Relaxed crystal structures

HoMn12 (I-4m2), relaxed in r2SCAN:
{"group": "I-4m2", "cell": {"a": 9.043, "c": 5.031}, "sites": [["Ho", "2a", 0, 0, 0], ["Mn", "8h", 0.2463, 0.7463, 0.25], ["Mn", "8i", 0.2235, 0, 0.5275], ["Mn", "8i", 0.3516, 0, 0.036]]}

TiVMn2 (Fm-3m), relaxed in r2SCAN:
{"group": "Fm-3m", "cell": {"a": 5.932}, "sites": [["Ti", "4a", 0, 0, 0], ["V", "4b", 0.5, 0.5, 0.5], ["Mn", "8c", 0.25, 0.25, 0.25]]}

V7Mn8Ge (Pm-3m), relaxed in r2SCAN:
{"group": "Pm-3m", "cell": {"a": 5.988}, "sites": [["Ge", "1a", 0, 0, 0], ["V", "1b", 0.5, 0.5, 0.5], ["V", "3c", 0, 0.5, 0.5], ["V", "3d", 0.5, 0, 0], ["Mn", "8g", 0.2522, 0.2522, 0.2522]]}

V7Mn8Si (Pm-3m), relaxed in r2SCAN:
{"group": "Pm-3m", "cell": {"a": 5.949}, "sites": [["Si", "1a", 0, 0, 0], ["V", "1b", 0.5, 0.5, 0.5], ["V", "3c", 0, 0.5, 0.5], ["V", "3d", 0.5, 0, 0], ["Mn", "8g", 0.2505, 0.2505, 0.2505]]}

V7Mn8Si (R-3m), relaxed in r2SCAN:
{"group": "R-3m", "cell": {"a": 4.202, "c": 41.263}, "sites": [["Si", "3a", 0, 0, 0], ["V", "3b", 0, 0, 0.5], ["V", "6c", 0, 0, 0.1248], ["V", "6c", 0, 0, 0.2505], ["V", "6c", 0, 0, 0.373], ["Mn", "6c", 0, 0, 0.0623], ["Mn", "6c", 0, 0, 0.1875], ["Mn", "6c", 0, 0, 0.3119], ["Mn", "6c", 0, 0, 0.4374]]}

V7Mn8Si (R3m), relaxed in r2SCAN:
{"group": "R3m", "cell": {"a": 8.502, "c": 10.37}, "sites": [["Mn", "3a", 0, 0, 0], ["Si", "3a", 0, 0, 0.2528], ["V", "3a", 0, 0, 0.5009], ["Mn", "3a", 0, 0, 0.7483], ["V", "9b", 0.5009, 0.4991, -0.0016], ["V", "9b", 0.4995, 0.5005, 0.4984], ["Mn", "9b", 0.4989, 0.5011, 0.2484], ["Mn", "9b", 0.504, 0.496, 0.7481]]}
